Relaxed structures: amorphous SiO2/HfO2 with an oxide layer of 75% Ti and 25% Cs

Each slab has the added oxide between SiO2 below and HfO2 above. Learned potentials melted, quenched and relaxed it. DFT then relaxed only its middle, for up to 12 steps.

A slab (Cs2Hf24O109Si24Ti6), relaxed in r2SCAN:
165
Lattice="10.5 0 0 0 10.5 0 0 0 29" pbc="T T F"
O 5.556 5.339 5.066
O 2.915 6.08 5.093
O 3.831 10.454 5.106
O 4.749 7.971 5.187
O 6.627 9.704 5.21
O 1.243 9.675 5.34
O 7.293 3.114 5.618
Si 4.431 6.442 5.572
O 9.223 9.119 5.608
Si 5.069 9.499 5.645
O 1.045 4.351 5.727
O 0.517 7.113 5.725
Si 2.395 0.167 5.904
O 1.891 1.73 5.959
O 9.864 2.401 6.03
Si 1.555 5.878 5.983
Si 6.113 4.17 6.065
Si 0.204 8.68 6.117
Si 7.862 9.688 6.286
Si 0.844 2.901 6.463
O 4.822 3.277 6.537
Si 8.362 2.306 6.596
O 8.015 0.734 6.775
O 4.457 6.346 7.186
O 5.171 9.845 7.245
O 6.718 4.893 7.404
O 2.683 10.059 7.391
O 7.599 8.615 7.501
O 1.917 5.953 7.564
O 0.293 8.938 7.724
Si 4.509 2.993 8.117
O 8.348 3.036 8.067
O 0.941 3.118 8.077
Si 3.371 5.82 8.249
Si 4.021 10.445 8.226
O 3.85 1.557 8.316
Si 7.117 3.914 8.647
O 3.652 4.265 8.666
O 5.896 2.903 8.948
Si 7.58 8.436 9.083
Si 10.474 8.749 9.31
O 9.067 7.983 9.513
O 3.207 6.671 9.572
Si 1.022 3.323 9.693
O 6.573 7.317 9.661
O 4.206 9.822 9.683
O 7.24 9.889 9.701
O 10.358 10.274 9.889
O 7.29 4.814 10
O 1.112 4.944 10.135
O 0.966 7.745 10.123
O 10.148 2.574 10.219
Si 1.839 6.414 10.436
O 2.179 2.478 10.457
Si 6.643 6.121 10.762
Si 10.024 1.056 10.856
O 5.133 5.916 11.333
Si 4.373 9.943 11.298
Si 7.361 10.293 11.262
O 8.468 0.987 11.384
O 5.826 0.124 11.716
O 3.22 0.412 11.84
Si 2.171 1.679 11.94
O 2.498 6.434 11.923
O 4.313 8.429 11.875
O 0.635 1.03 12.028
O 7.56 6.486 12.052
O 7.969 9.067 12.093
Si 4.077 6.842 12.196
Si 8.044 7.734 13.007
O 2.457 2.636 13.135
Cs 10.388 4.014 13.257
O 9.572 7.391 13.428
O 4.356 6.543 13.755
Cs 4.955 2.558 14.325
O 7.17 8.019 14.331
Ti 10.435 7.4 15.075
O 3.79 9.175 15.075
O 0.858 5.87 15.27
Ti 4.295 7.503 15.327
O 1.094 8.659 15.371
O 1.221 0.725 15.607
O 2.727 3.894 16.018
Ti 2.344 9.862 16.1
Hf 7.506 8.483 16.304
O 9.15 7.403 16.374
O 3.136 6.87 16.59
O 5.64 7.528 16.592
O 8.265 10.287 16.582
O 3.532 0.873 16.667
Hf 1.826 2.199 16.727
Ti 1.725 5.179 16.727
O 0.414 3.763 17.049
O 2.393 9.481 17.95
Hf 9.247 0.338 18.223
O 0.494 1.477 18.213
O 8.396 2.272 18.275
O 7.663 8.341 18.326
O 2.868 5.202 18.394
O 8.28 5.628 18.411
O 0.297 5.886 18.409
Hf 4.282 7.124 18.377
O 2.854 2.396 18.536
O 5.33 5.377 18.543
Hf 4.082 0.436 18.633
O 5.333 2.199 18.564
Hf 9.456 3.996 18.607
O 10.222 8.989 18.575
O 5.035 9.124 18.557
Ti 9.286 7.288 18.932
Ti 4.121 3.814 19.141
O 7.891 0.213 19.705
O 2.716 7.432 19.712
Hf 1.381 9.127 19.801
Hf 6.886 2.083 19.866
Hf 6.612 9.041 19.936
Hf 1.48 1.965 20.007
Hf 6.86 5.553 19.957
Hf 1.613 5.678 19.964
O 2.719 0.302 20.108
O 0.254 3.79 20.189
O 7.997 3.835 20.167
O 5.487 7.262 20.302
O 0.188 0.341 20.431
O 5.484 0.353 20.382
O 8.126 7.24 20.374
O 0.24 7.334 20.421
O 5.505 3.82 20.46
O 2.865 3.897 20.468
O 1.36 2.068 22.058
O 6.61 2.068 22.056
O 1.361 5.569 22.06
O 6.611 5.57 22.058
O 1.364 9.063 22.063
O 6.611 9.066 22.059
O 4.083 2.076 22.252
O 9.332 2.067 22.25
O 4.082 5.579 22.254
O 9.334 5.572 22.254
O 4.083 9.074 22.254
O 9.335 9.068 22.253
Hf 5.198 0.324 22.54
Hf 10.449 0.319 22.541
Hf 5.198 3.827 22.54
Hf 10.448 3.82 22.541
Hf 5.2 7.325 22.542
Hf 10.452 7.32 22.546
Hf 2.613 2.075 23.642
Hf 7.861 2.068 23.641
Hf 2.612 5.575 23.646
Hf 7.863 5.569 23.643
Hf 2.615 9.073 23.647
Hf 7.864 9.068 23.643
O 1.317 0.325 24.016
O 6.565 0.323 24.015
O 1.317 3.825 24.016
O 6.567 3.823 24.014
O 1.321 7.319 24.021
O 6.571 7.32 24.016
O 3.759 0.326 24.065
O 9.008 0.318 24.065
O 3.759 3.826 24.066
O 9.008 3.817 24.064
O 3.764 7.327 24.073
O 9.013 7.32 24.071

A slab (Cs2Hf24O109Si24Ti6), relaxed in r2SCAN:
165
Lattice="10.5 0 0 0 10.5 0 0 0 29" pbc="T T F"
O 7.792 6.409 5.146
O 9.318 0.576 5.26
O 4.4 3.028 5.337
O 6.5 4.325 5.299
O 5.131 6.697 5.254
O 0.735 9.336 5.284
O 9.634 3.344 5.43
O 1.735 3.892 5.521
O 2.828 7.731 5.543
O 7.236 1.981 5.585
O 10.344 5.91 5.637
Si 6.416 5.857 5.721
Si 8.843 1.992 5.92
Si 5.953 2.95 5.901
O 9.013 8.357 5.9
Si 0.259 4.372 6.041
Si 9.833 9.723 5.996
Si 9.035 6.769 6.102
Si 2.049 9.017 6.141
Si 3.193 3.701 6.25
O 2.794 10.474 6.249
Si 3.943 6.858 6.357
O 3.531 5.275 6.731
O 3.059 2.506 7.372
O 6.294 5.914 7.35
O 9.304 1.963 7.489
O 5.747 2.725 7.49
Si 2.815 0.906 7.601
O 4.352 7.884 7.593
O 1.593 8.544 7.624
O 9.842 10.011 7.596
O 0.318 4.396 7.668
O 8.743 6.346 7.674
Si 10.226 0.905 8.323
O 1.346 0.961 8.292
O 3.918 0.04 8.487
Si 7.461 5.685 8.452
O 7.516 4.09 8.769
Si 4.273 8.946 8.857
Si 6.231 3.088 8.998
Si 0.636 5.012 9.101
O 1.519 6.364 9.059
Si 1.611 7.98 9.13
O 7.075 6.562 9.72
O 5.666 8.815 9.688
O 9.775 1.083 9.837
O 6.681 1.78 9.842
O 3.035 8.413 9.777
O 5.035 3.799 9.903
O 1.409 3.851 9.928
O 0.385 8.625 9.941
O 9.788 5.365 9.956
Si 6.851 7.999 10.443
O 8.254 8.818 10.428
Si 9.752 8.716 11.082
Si 9.804 1.166 11.443
Si 6.731 1.5 11.459
Si 1.421 3.572 11.521
Si 4.738 3.792 11.524
Si 9.69 5.658 11.547
O 0.57 2.184 11.849
O 6.104 0.098 11.941
O 8.315 1.689 11.907
O 3.081 3.657 11.883
O 9.822 7.265 11.875
O 9.971 10.102 11.931
O 8.194 5.242 12.032
O 6.573 7.473 11.963
O 5.668 2.589 12.12
O 0.479 4.803 12.192
O 5.416 5.127 12.217
Si 6.802 5.968 12.573
O 1.563 8.6 13.271
Ti 5.247 10.197 13.591
O 4.272 8.779 13.715
O 7.084 6.122 14.149
O 3.853 0.665 14.408
Ti 2.432 9.479 14.388
Cs 3.396 5.952 14.669
O 6.665 10.348 14.743
Cs 10.145 7.233 14.874
O 1.089 0.396 14.956
O 8.873 1.87 15.631
O 2.23 8.543 15.942
Ti 7.347 0.915 16.012
Ti 6.774 6.035 15.977
Ti 10.359 0.776 16.122
Ti 3.852 1.427 16.143
O 5.624 1.964 16.142
O 2.617 2.726 16.095
O 5.736 4.63 16.056
O 9.07 9.907 16.217
O 5.773 7.459 16.302
O 8.003 5.331 17.323
O 3.924 10.308 17.408
O 0.241 2.212 17.639
O 6.996 10.466 17.581
O 0.465 4.785 17.705
O 3.769 4.811 17.735
O 0.57 10.225 17.682
Hf 5.548 3.577 17.772
O 0.393 7.654 17.822
O 7.465 2.588 17.874
O 7.585 7.902 17.94
Hf 2.192 8.834 17.944
O 3.953 2.31 18.036
Hf 2.154 3.6 18.01
O 3.895 7.706 18.012
Hf 5.672 8.758 17.954
Hf 9.22 3.706 18.103
Hf 9.312 8.948 18.056
O 5.868 5.094 19.134
Hf 0.462 1.005 19.339
Hf 7.327 1.09 19.334
Hf 0.483 6.217 19.321
Hf 3.938 6.164 19.296
Hf 7.539 6.332 19.287
Hf 3.987 0.841 19.394
O 9.115 10.403 19.39
O 2.238 10.304 19.497
O 2.174 5.067 19.576
O 9.177 5.055 19.584
O 5.638 10.229 19.564
O 2.027 2.382 19.705
O 2.121 7.581 19.742
O 5.752 7.557 19.714
O 5.704 2.327 19.782
O 9.228 2.393 19.76
O 9.254 7.611 19.794
O 0.437 1.201 21.435
O 3.934 1.202 21.435
O 7.435 1.203 21.436
O 0.437 6.453 21.427
O 3.937 6.454 21.427
O 7.438 6.454 21.428
O 0.437 3.728 21.625
O 3.934 3.728 21.622
O 7.435 3.73 21.624
O 0.436 8.98 21.624
O 3.942 8.981 21.624
O 7.44 8.982 21.621
Hf 2.185 2.611 21.917
Hf 5.684 2.614 21.914
Hf 9.185 2.613 21.916
Hf 2.189 7.865 21.907
Hf 5.69 7.865 21.908
Hf 9.187 7.864 21.91
Hf 0.438 5.201 23.012
Hf 3.936 5.201 23.01
Hf 7.437 5.201 23.012
Hf 0.437 10.448 23.018
Hf 3.939 10.448 23.017
Hf 7.438 10.449 23.018
O 2.184 1.241 23.393
O 5.682 1.246 23.39
O 9.189 1.244 23.39
O 2.187 4.051 23.442
O 5.684 4.056 23.436
O 9.186 4.053 23.439
O 2.185 6.494 23.38
O 5.687 6.496 23.382
O 9.189 6.494 23.384
O 2.189 9.299 23.437
O 5.692 9.302 23.439
O 9.185 9.3 23.442

A slab (Cs2Hf24O109Si24Ti6), relaxed in r2SCAN:
165
Lattice="10.5 0 0 0 10.5 0 0 0 29" pbc="T T F"
O 3.676 7.601 5.055
O 3.082 10.198 5.189
O 2.661 4.949 5.346
O 5.307 5.463 5.271
O 2.122 2.226 5.352
O 0.123 4.007 5.547
O 5.762 9.239 5.562
Si 3.829 6.07 5.652
Si 4.127 9.036 5.734
O 0.396 0.261 5.78
O 7.866 4.524 5.804
O 7.292 7.121 5.795
Si 1.979 0.696 5.928
O 8.884 2.026 5.905
Si 1.704 3.715 5.909
O 8.358 9.813 5.859
Si 9.169 3.607 6.229
Si 6.698 5.622 6.151
Si 7.172 8.71 6.228
Si 9.377 0.523 6.357
O 3.804 6.419 7.235
O 4.008 9.13 7.351
O 2.336 0.606 7.523
O 1.901 3.538 7.511
O 6.119 5.39 7.703
O 9.402 3.874 7.814
O 7.287 8.563 7.862
O 9.405 0.626 7.984
O 8.967 6.445 8.098
Si 3.455 10.267 8.346
Si 4.685 5.792 8.426
Si 9.754 5.168 8.719
O 0.86 5.498 8.771
Si 8.414 7.812 8.773
O 4.608 0.813 8.869
Si 2.063 4.308 8.971
O 3.653 4.721 9.084
Si 8.715 0.193 9.357
O 4.985 6.965 9.423
O 9.186 9.092 9.441
O 7.126 0.552 9.619
O 3.291 9.386 9.711
Si 5.642 1.111 10.09
O 7.542 7.269 10.058
O 9.298 4.831 10.244
O 9.532 1.184 10.306
O 1.903 3.474 10.396
O 5.625 2.666 10.643
Si 6.08 6.908 10.602
O 6.145 5.358 11.116
Si 4.222 9.218 11.062
O 5.04 0.137 11.272
O 5.405 8.123 11.452
Si 5.554 3.949 11.725
Si 9.722 5.33 11.737
O 9.638 6.927 11.799
Si 9.716 1.246 11.889
Si 1.484 3.479 12.03
O 0.74 4.92 12.123
O 3.055 8.873 12.081
O 0.443 2.232 12.17
O 9.784 10.195 12.297
O 4.183 4.275 12.474
O 8.419 1.906 12.583
Ti 9.79 8.465 12.786
O 8.825 4.574 12.877
O 6.47 3.481 12.99
Si 8.009 3.261 13.375
Si 2.245 9.303 13.386
O 2.04 0.377 13.477
O 2.197 3.275 13.524
O 0.92 8.372 13.513
O 8.552 8.243 14.022
Cs 5.165 0.935 14.212
Ti 4 4.643 14.426
O 5.972 8.476 14.537
O 3.037 6.12 14.638
O 3.237 8.84 14.588
O 5.422 5.74 14.816
Hf 1.612 1.796 14.917
O 10.302 1.011 14.954
O 8.138 2.917 14.953
Ti 4.546 7.347 15.034
Si 7.457 8.759 15.127
O 7.656 10.386 15.308
Cs 0.008 5.871 15.453
Ti 8.746 1.304 15.723
O 4.049 3.489 15.936
O 2.707 0.628 16.059
Ti 2.645 9.337 16.386
O 7.795 7.975 16.461
O 1.087 8.563 16.528
O 0.979 2.857 16.585
O 4.193 8.102 16.666
O 8.794 1.593 17.501
Hf 4.387 3.316 18.008
O 6.206 4.368 18.111
O 2.475 4.274 18.231
O 9.692 6.918 18.179
Ti 0.863 3.225 18.328
O 9.633 4.061 18.314
O 6.026 7.034 18.33
O 6.128 9.516 18.305
O 9.55 9.471 18.305
O 2.669 9.582 18.313
O 5.956 1.896 18.375
O 2.584 7.087 18.41
Hf 7.84 8.149 18.44
Hf 7.719 3.025 18.572
Hf 0.764 8.173 18.571
Hf 4.406 8.19 18.727
O 3.462 1.827 18.968
O 0.718 1.543 19.265
Hf 9.549 0.347 19.696
Hf 6.193 0.354 19.712
Hf 2.484 0.415 19.777
Hf 2.572 5.634 19.794
Hf 6.092 5.648 19.768
Hf 9.63 5.605 19.761
O 7.935 1.578 19.972
O 4.386 4.28 20.043
O 7.898 6.749 19.963
O 0.797 6.784 20.115
O 0.862 4.252 20.212
O 7.806 4.25 20.219
O 4.351 6.819 20.202
O 0.798 9.593 20.208
O 7.826 9.551 20.2
O 4.354 9.779 20.216
O 2.59 0.202 21.876
O 6.09 0.205 21.87
O 9.581 0.204 21.873
O 2.592 5.453 21.88
O 6.094 5.456 21.882
O 9.583 5.455 21.884
O 2.595 2.925 22.069
O 6.091 2.928 22.074
O 9.589 2.928 22.072
O 2.593 8.175 22.072
O 6.096 8.174 22.075
O 9.592 8.174 22.072
Hf 0.843 4.041 22.361
Hf 4.343 4.041 22.363
Hf 7.841 4.044 22.366
Hf 0.842 9.289 22.357
Hf 4.345 9.288 22.356
Hf 7.842 9.29 22.356
Hf 2.592 1.452 23.459
Hf 6.091 1.45 23.459
Hf 9.589 1.454 23.458
Hf 2.594 6.704 23.464
Hf 6.095 6.703 23.469
Hf 9.592 6.705 23.468
O 0.835 0.157 23.829
O 4.344 0.154 23.829
O 7.837 0.157 23.83
O 0.844 5.407 23.836
O 4.343 5.407 23.838
O 7.84 5.407 23.846
O 0.843 2.597 23.881
O 4.34 2.597 23.888
O 7.84 2.599 23.888
O 0.843 7.85 23.886
O 4.343 7.849 23.886
O 7.845 7.852 23.89

A slab (Cs2Hf24O109Si24Ti6), relaxed in r2SCAN:
165
Lattice="10.5 0 0 0 10.5 0 0 0 29" pbc="T T F"
O 2.317 4.683 5.032
O 4.77 3.497 5.226
O 10.159 4.002 5.195
O 4.715 6.122 5.303
O 7.372 3.883 5.584
Si 3.841 4.795 5.625
O 1.594 2.268 5.806
Si 1.159 3.825 5.821
O 6.919 7.622 5.837
O 6.469 1.469 6.058
Si 6.066 3.047 6.109
Si 8.874 3.632 6.146
O 2.811 0.039 6.178
O 8.157 9.908 6.179
Si 5.41 7.195 6.313
O 8.982 2.022 6.44
O 4.389 8.449 6.381
O 9.612 7.793 6.593
Si 7.846 0.887 6.735
Si 8.081 8.376 6.72
Si 2.26 1.358 6.955
Si 3.17 9.232 7.072
O 3.602 4.779 7.224
O 1.856 8.238 7.238
O 1.033 4.197 7.408
O 8.996 4.578 7.469
O 5.712 3.369 7.681
Si 0.318 7.854 7.714
O 3.384 2.216 7.767
O 5.585 6.609 7.828
O 1.217 0.791 8.057
Si 4.162 3.597 8.166
O 7.768 0.681 8.321
Si 10.361 4.846 8.322
O 7.567 8.204 8.28
O 3.718 9.927 8.448
O 0.245 6.421 8.488
O 10.392 9.069 8.69
Si 6.527 7.212 8.983
Si 0.588 10.428 9.296
O 7.325 5.89 9.534
O 5.604 0.732 9.618
Si 7.103 1.42 9.614
O 7.403 3.048 9.582
O 4.021 3.819 9.744
Si 4.803 9.79 9.685
O 9.717 4.42 9.768
O 5.63 8.358 9.768
Si 8.08 4.484 10.024
O 9.942 0.667 10.134
O 1.707 10.188 10.433
O 7.656 0.919 11.037
O 4.083 9.767 11.136
Si 4.327 4.038 11.311
O 5.054 5.511 11.49
Si 9.161 0.588 11.565
O 7.84 4.673 11.623
Si 2.637 10.18 11.746
O 5.645 3.292 12.003
O 3.08 3.66 12.238
Si 6.35 4.791 12.276
O 9.014 9.685 12.377
O 2.898 1.071 12.547
O 9.716 1.756 12.498
O 2.102 9.048 12.757
Cs 5.886 0.496 13.185
Si 2.852 2.491 13.397
O 6.57 5.552 13.647
O 10.145 4.808 13.88
O 1.409 2.704 13.992
Ti 10.078 2.827 13.951
Ti 9.056 8.936 14.105
O 8.066 3.385 14.207
O 9.007 7.151 14.213
Ti 8.358 5.215 14.293
Si 1.633 8.715 14.283
O 4.022 2.557 14.542
O 1.474 7.12 14.493
O 0.221 9.439 14.619
O 7.698 9.618 15.125
Cs 4.131 6.171 15.186
O 2.826 9.279 15.238
O 9.714 1.996 15.482
Ti 0.209 6.092 15.458
O 6.7 1.514 16.036
O 8.736 5.06 16.058
Ti 5.056 2.479 16.169
O 6.098 3.997 16.237
Hf 8.201 3.03 16.308
O 1.069 4.828 16.314
O 4.522 0.417 16.471
Ti 6.516 10.077 16.467
Si 3.009 10.271 16.522
O 1.865 0.87 16.633
O 5.577 8.537 16.601
O 10.417 7.231 16.859
O 9.889 2.84 17.912
O 4.537 2.975 17.857
O 2.707 9.348 17.886
O 4.766 6.218 18.132
O 7.318 9.701 18.07
Hf 0.693 1.276 18.249
O 7.365 3.014 18.19
O 7.296 6.239 18.198
O 10.289 9.924 18.182
O 1.975 2.908 18.341
Hf 0.897 4.551 18.34
O 1.937 6.351 18.308
Hf 5.947 4.516 18.429
Hf 6.067 7.836 18.416
Hf 0.819 8.167 18.373
O 9.781 4.774 19.538
O 9.787 7.899 19.637
O 4.519 0.983 19.702
Hf 3.478 2.694 19.679
Hf 8.595 2.779 19.72
Hf 3.378 6.288 19.698
O 4.586 8.174 19.736
Hf 8.658 9.961 19.674
Hf 8.543 6.321 19.778
Hf 3.448 9.867 19.792
O 9.838 1.17 19.866
O 4.544 4.462 19.922
O 1.971 0.942 19.994
O 7.285 8.09 20.149
O 7.418 1.052 20.191
O 2.02 4.64 20.168
O 7.24 4.569 20.191
O 2.016 8.142 20.159
O 3.172 2.823 21.814
O 8.423 2.82 21.818
O 3.168 6.331 21.812
O 8.42 6.319 21.817
O 3.174 9.822 21.81
O 8.425 9.815 21.818
O 0.647 2.824 22.006
O 5.899 2.822 22.012
O 0.643 6.324 22.006
O 5.894 6.322 22.009
O 0.648 9.822 22.005
O 5.899 9.821 22.011
Hf 1.764 1.073 22.296
Hf 7.014 1.071 22.304
Hf 1.761 4.575 22.297
Hf 7.011 4.574 22.302
Hf 1.763 8.073 22.294
Hf 7.013 8.071 22.302
Hf 4.427 2.821 23.399
Hf 9.679 2.82 23.399
Hf 4.424 6.323 23.397
Hf 9.677 6.322 23.398
Hf 4.427 9.82 23.396
Hf 9.682 9.819 23.398
O 0.328 1.07 23.819
O 3.136 1.074 23.767
O 5.576 1.071 23.824
O 8.388 1.073 23.773
O 0.326 4.572 23.821
O 3.132 4.577 23.768
O 5.573 4.572 23.825
O 8.386 4.574 23.772
O 0.328 8.072 23.821
O 3.135 8.078 23.768
O 5.575 8.069 23.824
O 8.386 8.071 23.775

A slab (Cs2Hf24O109Si24Ti6), relaxed in r2SCAN:
165
Lattice="10.5 0 0 0 10.5 0 0 0 29" pbc="T T F"
O 1.498 8.148 5.067
O 4.139 8.991 5.197
O 9.318 9.075 5.169
O 6.758 9.815 5.436
O 3.448 6.298 5.487
Si 2.994 7.885 5.67
Si 0.307 8.926 5.858
O 0.81 10.486 5.961
Si 5.265 9.789 6.123
Si 8.231 9.89 6.095
O 5.073 0.924 6.297
O 8.931 0.849 6.487
O 4.364 3.748 6.527
O 0.397 2.699 6.739
Si 3.603 5.219 6.748
Si 0.012 1.104 6.85
Si 4.455 2.186 7.134
O 2.082 4.79 7.178
O 2.952 1.601 7.333
O 2.825 8.132 7.278
O 10.45 8.149 7.276
O 5.263 8.869 7.5
O 8.076 9.159 7.528
Si 1.056 3.74 7.848
O 4.382 6.175 7.855
O 8.307 6.559 7.947
Si 4.171 7.804 8.136
Si 9.045 8.014 8.106
O 0.596 0.721 8.348
O 5.297 2.321 8.533
O 6.665 4.502 8.648
Si 2.056 1.378 8.666
O 10.365 4.466 8.654
O 1.794 2.93 9.062
Si 7.352 5.942 9.156
Si 5.793 3.481 9.566
O 3.709 8.275 9.595
O 6.324 6.971 9.72
O 9.381 8.206 9.711
O 2.818 0.62 9.872
O 9.114 2.838 10.056
Si 9.682 4.335 10.066
O 8.507 5.402 10.245
Cs 6.334 9.716 10.254
O 4.562 4.246 10.382
O 1.253 7.487 10.61
O 6.607 2.543 10.658
Si 2.809 7.898 10.874
Si 10.244 7.933 11.058
Si 8.123 2.25 11.163
O 0.355 4.415 11.2
O 8.685 0.709 11.267
Si 2.521 0.362 11.466
O 3.632 6.652 11.497
O 0.972 0.844 11.672
Si 4.139 5.135 11.687
O 2.689 9.252 11.76
O 10.173 9.232 12.009
Si 10.008 0.322 12.168
O 9.719 6.871 12.154
O 3.596 1.089 12.415
O 2.777 4.534 12.491
O 8.336 2.86 12.616
Si 1.123 4.183 12.56
O 5.352 4.962 12.719
O 5.266 9.477 13.03
O 7.985 5.238 13.083
O 1.361 2.839 13.374
Si 9.346 6.001 13.445
O 9.694 0.742 13.704
O 0.262 5.095 13.681
Ti 4.905 0.632 13.766
Si 6.528 5.223 13.805
O 6.61 1.2 14.222
Hf 8.443 2.128 14.438
Ti 2.912 3.398 14.403
O 6.385 6.743 14.369
O 3.581 7.542 14.633
Ti 5.225 8.432 14.551
O 4.121 2.245 14.812
O 9.167 6.603 14.926
O 6.525 4.086 14.975
Cs 0.904 9.037 14.959
O 3.883 4.818 15.213
O 7.097 9.166 15.152
O 4.72 10.179 15.328
O 9.365 3.51 15.641
O 1.719 3.431 15.84
Ti 0.473 4.645 15.939
Hf 7.632 7.509 16.038
O 1.661 6.097 16.112
Ti 3.467 6.478 16.129
Ti 6.545 0.341 16.201
O 8.164 1.382 16.391
O 5.333 7.731 16.39
Hf 5.217 3.654 16.577
O 5.648 1.722 16.869
O 9.251 8.266 16.912
O 4.446 5.44 17.501
Hf 8.772 2.992 17.681
O 7.083 4.053 17.745
O 10.415 4.293 17.706
O 6.735 9.766 17.743
O 7.135 6.905 17.959
O 3.27 7.877 17.966
O 0.984 9.681 17.96
O 3.987 3.112 18.344
Hf 5.405 8.048 18.401
O 3.655 10.322 18.385
Si 2.484 9.188 18.538
Hf 9.921 8.013 18.668
O 0.954 6.801 18.77
O 9.167 1.37 18.922
Hf 4.002 4.94 19.436
Hf 7.263 0.132 19.535
Hf 3.915 1.461 19.472
Hf 0.248 5.17 19.543
Hf 7.228 5.428 19.456
Hf 0.388 0.43 19.6
O 9.048 6.503 19.644
O 5.891 1.428 19.75
O 1.886 1.595 19.728
O 5.369 6.527 19.698
O 8.928 3.998 19.806
O 9.195 9.449 19.941
O 2.094 4.399 19.99
O 5.89 9.19 20.018
O 5.673 4.091 20.074
O 1.921 9.223 20.064
O 0.355 0.048 21.642
O 3.84 0.041 21.637
O 7.359 0.043 21.642
O 0.356 5.298 21.637
O 3.856 5.294 21.64
O 7.338 5.296 21.642
O 0.35 2.775 21.84
O 3.849 2.764 21.823
O 7.344 2.77 21.829
O 0.355 8.021 21.829
O 3.853 8.017 21.831
O 7.356 8.021 21.839
Hf 2.103 3.888 22.12
Hf 5.595 3.89 22.125
Hf 9.097 3.885 22.122
Hf 2.103 9.138 22.122
Hf 5.603 9.132 22.121
Hf 9.106 9.139 22.128
Hf 0.351 1.302 23.226
Hf 3.847 1.301 23.218
Hf 7.347 1.304 23.22
Hf 7.351 6.55 23.226
Hf 0.355 6.554 23.22
Hf 3.852 6.55 23.224
O 2.099 0.01 23.598
O 5.597 0.01 23.584
O 9.105 0.011 23.599
O 2.104 2.452 23.649
O 5.594 2.45 23.649
O 9.093 2.451 23.648
O 2.104 5.261 23.592
O 5.597 5.258 23.602
O 9.1 5.26 23.588
O 2.102 7.702 23.65
O 5.601 7.7 23.651
O 9.107 7.7 23.651
